Relaxed point defects in Hf3C2N (P-3m1)

Each is one defect in a periodic cell, named by the atoms that it adds and removes. Nearby atoms may have rearranged, and its site needn't be the most stable one. Unless it was free, the lattice is the bulk crystal's, which may come from another functional.

One interstitial He atom (C18HeHf27N9), relaxed in r2SCAN with the lattice free:
55
Lattice="-4.8994 -8.486 0 -4.8994 8.486 0 0 -5.6573 -8.0087" pbc="T T T"
C -3.276 -7.555 -6.652
C -8.175 -4.726 -6.665
C -4.912 -10.383 -6.65
C -6.543 -7.558 -6.65
C -4.906 -4.724 -6.65
C -1.645 -4.724 -6.65
C -6.539 -1.897 -6.65
C -3.276 -1.898 -6.643
C -4.908 0.928 -6.65
Hf -3.276 -9.435 -5.387
Hf -4.903 -6.615 -5.387
Hf -1.648 -6.615 -5.387
Hf -6.486 -3.751 -5.431
Hf -3.276 -3.777 -5.396
Hf -0.066 -3.751 -5.431
Hf -4.903 -0.958 -5.396
Hf -1.648 -0.958 -5.396
Hf -3.276 1.809 -5.431
He -8.175 -4.726 -4.451
N -4.906 -8.497 -4.016
N -6.44 -5.728 -4.002
N -3.276 -5.672 -4.016
N -4.91 -2.842 -4.028
N -1.641 -2.842 -4.028
N -8.175 -2.723 -4.002
N -6.544 -0.011 -4.016
N -3.276 -0.01 -4.028
N -5.011 2.758 -4.002
Hf -4.909 -4.738 -2.65
Hf -6.552 -1.892 -2.65
Hf -4.919 0.937 -2.65
Hf -1.632 0.937 -2.65
Hf -6.542 3.748 -2.65
Hf -4.899 6.594 -2.65
Hf -3.276 -1.898 -2.643
Hf -8.175 0.931 -2.639
Hf -3.276 3.76 -2.529
C -4.904 -6.615 -1.389
C -6.544 -3.785 -1.382
C -3.276 -3.785 -1.395
C -4.91 -0.954 -1.395
C -1.642 -0.954 -1.395
C -8.175 -0.949 -1.389
C -6.547 1.871 -1.389
C -3.276 1.877 -1.382
C -4.906 4.701 -1.382
Hf -3.276 -5.669 -0.02
Hf -4.906 -2.839 -0.018
Hf -1.645 -2.839 -0.018
Hf -6.542 -0.012 -0.02
Hf -3.276 -0.015 -0.018
Hf -0.009 -0.012 -0.02
Hf -4.907 2.817 -0.009
Hf -1.644 2.817 -0.009
Hf -3.276 5.644 -0.009

One interstitial O atom (C24Hf36N12O), relaxed in r2SCAN with the lattice free:
73
Lattice="-3.2716 -5.6666 8.015 -6.5432 0 -8.015 3.2716 -5.6666 -8.015" pbc="T T T"
N -3.545 -5.827 -11.944
Hf -3.301 -7.549 -10.658
Hf -4.913 -4.751 -10.663
Hf -1.634 -4.726 -10.594
C -4.928 -6.622 -9.381
C -1.634 -6.609 -9.394
C -3.266 -3.784 -9.394
Hf -4.906 -8.516 -8.025
Hf -3.279 -5.672 -8.01
Hf 0.008 -5.677 -8.01
Hf -4.904 -2.834 -8.027
C -4.906 -10.392 -6.894
C -0.011 -7.566 -6.652
C -4.906 -4.711 -6.652
C -6.549 -7.561 -6.639
C -3.268 -7.558 -6.644
C -1.634 -4.726 -6.643
C 1.636 -4.724 -6.644
C -6.537 -1.898 -6.639
C -3.271 -1.895 -6.644
Hf -6.549 -9.444 -5.385
Hf -3.263 -9.443 -5.385
Hf -4.908 -6.603 -5.371
Hf -1.634 -6.61 -5.386
Hf 1.628 -6.623 -5.371
Hf -6.541 -3.78 -5.389
Hf -3.267 -3.784 -5.386
Hf -0.002 -3.783 -5.386
Hf -4.905 -0.956 -5.385
O -4.906 -10.392 -4.608
N -1.648 -8.506 -4.034
N -0.033 -5.678 -4.011
N -6.551 -5.634 -4.015
N -3.26 -5.636 -4.011
N -1.61 -2.863 -4.011
N -4.901 -2.823 -4.034
N -4.904 -8.187 -3.929
N -2.997 -0.163 -3.929
Hf -8.177 -4.726 -2.669
Hf -1.628 -10.424 -2.643
Hf -0.02 -7.571 -2.633
Hf -6.517 -7.537 -2.643
Hf -3.288 -7.54 -2.648
Hf -4.906 -4.701 -2.633
Hf -1.634 -4.726 -2.643
Hf -3.245 -1.886 -2.648
Hf 0.023 -1.905 -2.633
C -3.275 -9.45 -1.379
C -0.002 -9.443 -1.4
C -8.18 -6.62 -1.4
C -4.901 -6.592 -1.366
C -1.633 -6.61 -1.375
C -6.536 -3.78 -1.4
C -3.267 -3.785 -1.375
C -0.003 -3.782 -1.375
C -1.617 -0.963 -1.366
Hf -4.903 -8.494 0.005
Hf -1.633 -8.507 -0.012
Hf -9.802 -5.664 -0.01
Hf -6.552 -5.663 -0.01
Hf -3.268 -5.672 -0.004
Hf 0.002 -5.668 -0.004
Hf -4.91 -2.837 -0.012
Hf -1.637 -2.837 -0.004
C -3.258 -7.566 1.363
C -4.904 -4.719 1.376
C -1.634 -4.726 1.369
Hf -4.894 -6.618 2.644
Hf -1.634 -6.615 2.626
Hf -3.271 -3.781 2.626
N -1.625 -8.515 3.981
N -3.235 -5.68 4
N -1.661 -2.862 4

One interstitial Zn atom (C24Hf36N12Zn), relaxed in r2SCAN with the lattice free:
73
Lattice="-3.2791 -5.6797 8.0239 -6.5583 0 -8.0239 3.2791 -5.6797 -8.0239" pbc="T T T"
N -3.291 -5.688 -12.057
N -4.911 -2.857 -12.033
Hf -1.638 -4.737 -11.064
Hf -4.944 -4.735 -10.651
Hf -3.282 -7.598 -10.649
C -4.957 -6.652 -9.407
C -1.634 -6.641 -9.424
C -3.289 -3.788 -9.424
Zn -1.638 -4.737 -8.708
Hf -4.957 -8.563 -8.027
Hf -4.918 -2.846 -8.019
Hf -3.552 -5.839 -7.918
Hf 0.274 -5.842 -7.918
C -4.917 -10.416 -6.658
C -6.587 -7.58 -6.643
C -3.295 -7.585 -6.626
C 0.021 -7.598 -6.62
C -4.946 -4.743 -6.62
C -1.638 -4.737 -6.645
C 1.658 -4.748 -6.626
C -6.539 -1.921 -6.643
C -3.276 -1.877 -6.626
Hf -6.582 -9.458 -5.432
Hf -3.255 -9.454 -5.432
Hf -1.631 -6.632 -5.378
Hf -6.555 -3.803 -5.372
Hf -3.283 -3.795 -5.378
Hf 0 -3.782 -5.378
Hf -4.915 -0.978 -5.432
Hf -4.968 -6.66 -5.34
Hf 1.693 -6.658 -5.34
N -4.915 -8.509 -4.033
N -1.653 -8.522 -4.009
N 1.629 -8.525 -3.997
N -6.553 -5.672 -3.997
N -3.276 -5.675 -4.013
N -0.006 -5.686 -4.013
N -4.909 -2.831 -4.009
N -1.632 -2.848 -4.013
Hf -1.617 -10.409 -2.625
Hf -6.573 -7.561 -2.625
Hf -3.263 -7.554 -2.627
Hf -0.008 -7.579 -2.637
Hf -8.196 -4.737 -2.643
Hf -4.915 -4.726 -2.637
Hf -1.638 -4.737 -2.634
Hf -3.266 -1.921 -2.627
Hf 0.009 -1.904 -2.637
C -3.27 -9.461 -1.4
C -0.009 -9.478 -1.38
C -8.184 -6.635 -1.38
C -4.916 -6.584 -1.383
C -1.653 -6.631 -1.381
C -6.558 -3.777 -1.38
C -3.271 -3.776 -1.381
C 0.01 -3.802 -1.381
C -1.599 -0.974 -1.383
Hf -1.64 -8.521 0.004
Hf -9.782 -5.698 -0.003
Hf -0.055 -5.697 0.015
Hf -6.571 -5.629 -0.003
Hf -3.261 -5.627 0.015
Hf -1.598 -2.886 0.015
Hf -4.914 -2.843 0.004
Hf -4.916 -8.207 0.106
C -3.269 -7.549 1.404
C -4.905 -4.709 1.381
C -1.638 -4.737 1.397
Hf -4.918 -6.57 2.684
Hf -1.65 -6.624 2.652
Hf -3.267 -3.782 2.652
N -6.546 -5.692 3.99
N -3.269 -5.692 4.027

One interstitial F atom (C24FHf36N12), relaxed in r2SCAN with the lattice free:
73
Lattice="-3.271 -5.6655 8.0191 -6.542 0 -8.0191 3.271 -5.6655 -8.0191" pbc="T T T"
N -3.513 -5.809 -11.962
Hf -3.298 -7.547 -10.667
Hf -4.913 -4.753 -10.671
Hf -1.634 -4.725 -10.52
C -4.924 -6.623 -9.39
C -1.633 -6.606 -9.389
C -3.263 -3.785 -9.389
Hf -4.904 -8.514 -8.036
Hf -3.281 -5.674 -8.003
Hf 0.012 -5.676 -8.003
Hf -4.907 -2.842 -8.038
C -4.905 -10.39 -6.845
C -0.002 -7.561 -6.654
C -4.906 -4.72 -6.654
C -6.552 -7.563 -6.645
C -3.262 -7.561 -6.648
C -1.634 -4.725 -6.641
C 1.637 -4.716 -6.648
C -6.53 -1.899 -6.645
C -3.277 -1.897 -6.648
Hf -6.596 -9.414 -5.426
Hf -3.214 -9.414 -5.426
Hf -4.909 -6.605 -5.371
Hf -1.625 -6.606 -5.388
Hf 1.632 -6.621 -5.371
Hf -6.54 -3.79 -5.394
Hf -3.267 -3.792 -5.388
Hf -0.01 -3.776 -5.388
Hf -4.905 -1.012 -5.426
F -4.905 -10.39 -4.561
N -1.647 -8.505 -4.037
N -0.023 -5.676 -4.013
N -6.548 -5.642 -4.019
N -3.264 -5.644 -4.013
N -1.615 -2.854 -4.013
N -4.902 -2.823 -4.037
N -4.905 -8.22 -3.943
N -3.026 -0.144 -3.943
Hf -3.29 -7.537 -2.651
Hf -8.176 -4.725 -2.665
Hf -3.241 -1.885 -2.651
Hf -1.629 -10.421 -2.648
Hf -0.02 -7.566 -2.637
Hf -6.517 -7.538 -2.648
Hf -4.902 -4.701 -2.637
Hf -1.634 -4.725 -2.642
Hf 0.02 -1.906 -2.637
C -3.277 -9.449 -1.37
C -0.001 -9.444 -1.399
C -8.176 -6.616 -1.399
C -4.904 -6.592 -1.371
C -1.635 -6.611 -1.379
C -6.538 -3.779 -1.399
C -3.267 -3.781 -1.379
C 0 -3.783 -1.379
C -1.616 -0.96 -1.371
Hf -4.904 -8.489 0.016
Hf -1.638 -8.497 -0.019
Hf -9.801 -5.663 -0.016
Hf -6.551 -5.664 -0.016
Hf -3.265 -5.669 -0.006
Hf -0.001 -5.666 -0.006
Hf -4.899 -2.835 -0.019
Hf -1.636 -2.84 -0.006
C -3.265 -7.559 1.365
C -4.904 -4.712 1.374
C -1.634 -4.725 1.366
Hf -4.895 -6.614 2.648
Hf -1.642 -6.608 2.626
Hf -3.261 -3.776 2.626
N -1.624 -8.511 3.982
N -3.243 -5.676 4
N -1.653 -2.856 4

One interstitial Al atom (AlC24Hf36N12), relaxed in r2SCAN with the lattice free:
73
Lattice="-3.2793 -5.6799 8.0262 -6.5586 0 -8.0262 3.2793 -5.6799 -8.0262" pbc="T T T"
N -3.308 -5.698 -12.061
N -4.912 -2.861 -12.035
Hf -1.638 -4.737 -11.137
Hf -4.944 -4.741 -10.654
Hf -3.289 -7.593 -10.649
C -4.962 -6.655 -9.415
C -1.635 -6.589 -9.412
C -3.243 -3.813 -9.412
Al -1.638 -4.737 -8.744
Hf -4.959 -8.564 -8.025
Hf -4.92 -2.843 -8.014
Hf -3.578 -5.854 -7.902
Hf 0.299 -5.858 -7.902
C -4.917 -10.417 -6.67
C -1.638 -4.737 -6.718
C -6.594 -7.58 -6.645
C -3.29 -7.589 -6.623
C 0.018 -7.604 -6.616
C -4.949 -4.737 -6.616
C 1.658 -4.741 -6.623
C -6.536 -1.927 -6.645
C -3.282 -1.88 -6.623
Hf -6.582 -9.458 -5.436
Hf -3.255 -9.454 -5.436
Hf -1.632 -6.637 -5.385
Hf -6.559 -3.803 -5.373
Hf -3.287 -3.792 -5.385
Hf 0.004 -3.781 -5.385
Hf -4.915 -0.977 -5.436
Hf -4.973 -6.662 -5.341
Hf 1.697 -6.662 -5.341
N -4.915 -8.49 -4.034
N -1.656 -8.519 -4.009
N 1.631 -8.526 -3.992
N -6.554 -5.673 -3.992
N -3.273 -5.675 -4.012
N -0.008 -5.684 -4.012
N -1.633 -2.851 -4.012
N -4.905 -2.83 -4.009
Hf -1.618 -10.419 -2.623
Hf -6.565 -7.559 -2.623
Hf -3.268 -7.551 -2.627
Hf -0.014 -7.583 -2.637
Hf -8.197 -4.737 -2.64
Hf -4.915 -4.721 -2.637
Hf -1.638 -4.737 -2.637
Hf -3.26 -1.917 -2.627
Hf 0.015 -1.907 -2.637
C -3.315 -9.488 -1.386
C -0.014 -9.48 -1.382
C -8.18 -6.638 -1.382
C -4.917 -6.578 -1.388
C -1.658 -6.635 -1.381
C -6.558 -3.771 -1.382
C -3.271 -3.77 -1.381
C 0.016 -3.805 -1.381
C -1.594 -0.976 -1.388
Hf -1.636 -8.522 0.012
Hf -9.78 -5.699 0.001
Hf -0.058 -5.696 0.017
Hf -6.572 -5.627 0.001
Hf -3.259 -5.625 0.017
Hf -1.597 -2.888 0.017
Hf -4.917 -2.846 0.012
Hf -4.915 -8.178 0.124
C -3.262 -7.549 1.41
C -4.901 -4.703 1.382
C -1.638 -4.737 1.399
Hf -4.917 -6.566 2.685
Hf -1.649 -6.622 2.653
Hf -3.265 -3.785 2.653
N -6.529 -5.702 3.992
N -3.27 -5.691 4.034

One interstitial H atom (C24HHf36N12), relaxed in r2SCAN with the lattice free:
73
Lattice="-3.2631 -5.6519 7.9753 -6.5263 0 -7.9753 3.2631 -5.6519 -7.9753" pbc="T T T"
N -3.259 -5.655 -11.974
Hf -3.258 -7.535 -10.601
Hf -4.894 -4.714 -10.599
Hf -1.63 -4.713 -10.603
C -4.894 -6.588 -9.351
C -1.631 -6.597 -9.353
C -3.26 -3.771 -9.353
Hf -4.893 -8.397 -7.994
Hf -0.011 -5.657 -7.978
Hf -3.257 -5.643 -7.978
Hf -4.893 -2.833 -7.98
Hf -1.622 -2.84 -7.978
H -4.893 -10.365 -7.708
C -4.893 -10.365 -6.559
C -6.525 -7.535 -6.606
C -3.262 -7.534 -6.607
C -0.001 -7.541 -6.606
C -4.893 -4.71 -6.606
C -1.63 -4.713 -6.607
C 1.629 -4.716 -6.607
C -6.529 -1.89 -6.606
C -3.257 -1.89 -6.607
Hf -4.894 -6.586 -5.354
Hf -1.629 -6.594 -5.358
Hf 1.624 -6.603 -5.354
Hf -6.528 -3.775 -5.357
Hf -3.259 -3.774 -5.358
Hf -0.002 -3.773 -5.358
Hf -6.552 -9.408 -5.349
Hf -3.234 -9.407 -5.349
Hf -4.893 -0.977 -5.349
N -4.894 -8.483 -3.999
N -1.627 -8.484 -3.992
N -6.526 -5.655 -3.987
N -3.262 -5.656 -3.99
N 0.002 -5.656 -3.99
N -8.156 -2.831 -3.987
N -4.897 -2.831 -3.992
N -1.63 -2.829 -3.99
Hf -1.635 -10.364 -2.626
Hf -6.523 -7.545 -2.626
Hf -3.262 -7.539 -2.624
Hf -0.005 -7.537 -2.628
Hf -8.156 -4.713 -2.614
Hf -4.887 -4.709 -2.628
Hf -1.63 -4.713 -2.626
Hf -3.261 -1.888 -2.624
Hf 0.003 -1.895 -2.628
C -3.261 -9.425 -1.378
C -0.002 -9.422 -1.369
C -8.156 -6.601 -1.369
C -4.885 -6.602 -1.376
C -1.629 -6.597 -1.376
C -6.522 -3.769 -1.369
C -3.262 -3.773 -1.376
C 0.001 -3.771 -1.376
C -1.638 -0.951 -1.376
Hf -1.633 -8.48 -0.005
Hf -6.451 -5.698 -0.019
Hf -3.25 -5.658 -0.004
Hf -0.002 -5.644 -0.004
Hf -4.89 -2.828 -0.005
Hf -1.638 -2.839 -0.004
Hf -0.072 -0.046 -0.019
C -3.259 -7.541 1.369
C -4.889 -4.715 1.369
C -1.63 -4.713 1.369
Hf -4.883 -6.603 2.621
Hf -1.631 -6.593 2.618
Hf -3.257 -3.773 2.618
N -1.629 -8.477 3.983
N -6.526 -5.654 3.977
N -3.26 -5.654 3.989
